Relaxed structures: monolayer PtTe2 on HfTe2

The learned potential PET-MAD placed the sheet on the contact. DFT then relaxed the sheet and the contact's outer planes.

The sheet on a slab of the contact (Hf28Pt14Te84), relaxed in r2SCAN+rVV10:
126
Lattice="-11.8758 -6.8565 0 3.9586 -13.713 0 0 0 30.8624" pbc="T T F"
Te -4.901 -17.305 7.063
Te -1.225 -16.325 7.063
Te -7.729 -14.366 7.063
Te -4.053 -13.386 7.063
Te -0.377 -12.407 7.063
Te 3.299 -11.428 7.063
Te -6.88 -10.448 7.063
Te -3.205 -9.469 7.063
Te 0.471 -8.489 7.063
Te -9.708 -7.51 7.063
Te -6.032 -6.53 7.063
Te -2.356 -5.551 7.063
Te 1.32 -4.571 7.063
Te -1.508 -1.633 7.063
Hf -6.409 -18.937 8.822
Hf -5.561 -15.019 8.822
Hf -1.885 -14.039 8.822
Hf 1.791 -13.06 8.822
Hf -8.388 -12.081 8.822
Hf -4.713 -11.101 8.822
Hf -1.037 -10.121 8.822
Hf 2.639 -9.142 8.822
Hf -7.54 -8.162 8.822
Hf -3.864 -7.183 8.822
Hf -0.189 -6.203 8.822
Hf -6.692 -4.245 8.822
Hf -3.016 -3.265 8.822
Hf 0.66 -2.286 8.822
Te -7.069 -16.651 10.576
Te -3.393 -15.672 10.576
Te 0.283 -14.692 10.576
Te -6.221 -12.733 10.576
Te -2.545 -11.754 10.576
Te 1.131 -10.774 10.576
Te -9.048 -9.795 10.576
Te -5.372 -8.816 10.576
Te -1.696 -7.836 10.576
Te 1.979 -6.856 10.576
Te -8.2 -5.877 10.576
Te -4.524 -4.897 10.576
Te -0.848 -3.918 10.576
Te 0 0 10.576
Te -7.724 -14.435 13.832
Te -4.044 -13.432 13.843
Te 3.312 -11.506 13.846
Te -6.892 -10.494 13.849
Te 0.469 -8.556 13.848
Te 1.298 -4.641 13.848
Te -4.885 -17.377 13.857
Te -1.223 -16.387 13.872
Te -0.367 -12.46 13.854
Te -3.209 -9.508 13.864
Te -9.714 -7.579 13.86
Te -6.037 -6.586 13.882
Te -2.374 -5.616 13.876
Te -1.518 -1.702 13.863
Hf -6.397 -19.059 15.61
Hf -5.546 -15.123 15.587
Hf -1.877 -14.127 15.604
Hf 1.801 -13.169 15.61
Hf -8.4 -12.198 15.584
Hf -4.719 -11.192 15.598
Hf -1.03 -10.224 15.608
Hf 2.657 -9.268 15.59
Hf -7.556 -8.275 15.623
Hf -3.878 -7.29 15.642
Hf -0.198 -6.33 15.613
Hf -6.689 -4.349 15.636
Hf -3.025 -3.374 15.63
Hf 0.644 -2.408 15.609
Te -7.047 -16.812 17.333
Te -6.229 -12.887 17.313
Te -9.07 -9.97 17.349
Te 1.986 -7.042 17.327
Te -3.385 -15.801 17.351
Te 0.282 -14.832 17.371
Te -2.555 -11.89 17.352
Te 1.144 -10.935 17.359
Te -5.395 -8.973 17.379
Te -1.697 -8.008 17.38
Te -8.199 -6.032 17.383
Te -4.524 -5.05 17.399
Te -0.854 -4.096 17.366
Te 0.003 -0.164 17.37
Te 1.899 -13.146 20.937
Te -8.009 -16.565 21.023
Te -4.072 -16.606 21.019
Te -2.074 -13.172 20.975
Te -9.97 -13.135 21.04
Te -7.971 -9.746 21.025
Te -4.028 -9.737 20.994
Te -0.08 -9.696 20.974
Te -9.97 -6.31 20.986
Te -6.025 -6.319 20.987
Te -2.064 -6.285 20.978
Te -4.064 -2.886 20.956
Te -0.064 -2.871 20.975
Te -6.025 -13.173 21.057
Pt -2.069 -1.726 22.342
Pt -8.005 -18.877 22.376
Pt -6.027 -15.455 22.445
Pt -2.068 -15.453 22.383
Pt -4.029 -12.02 22.409
Pt -0.082 -12.009 22.35
Pt -9.972 -8.59 22.395
Pt -6.004 -8.592 22.411
Pt -2.058 -8.574 22.388
Pt 1.888 -8.576 22.418
Pt -8.001 -5.176 22.406
Pt -4.047 -5.157 22.381
Pt -0.09 -5.143 22.402
Pt -7.994 -12.013 22.452
Te -0.079 -14.295 23.75
Te -6.03 -17.763 23.815
Te -8.011 -14.308 23.849
Te -4.024 -14.309 23.818
Te -9.992 -10.858 23.821
Te -5.992 -10.868 23.832
Te -2.04 -10.865 23.782
Te 1.885 -10.885 23.778
Te -7.989 -7.458 23.811
Te -4.028 -7.433 23.804
Te -0.1 -7.427 23.81
Te -6.019 -4.024 23.799
Te -2.081 -3.991 23.776
Te -0.097 -0.594 23.763
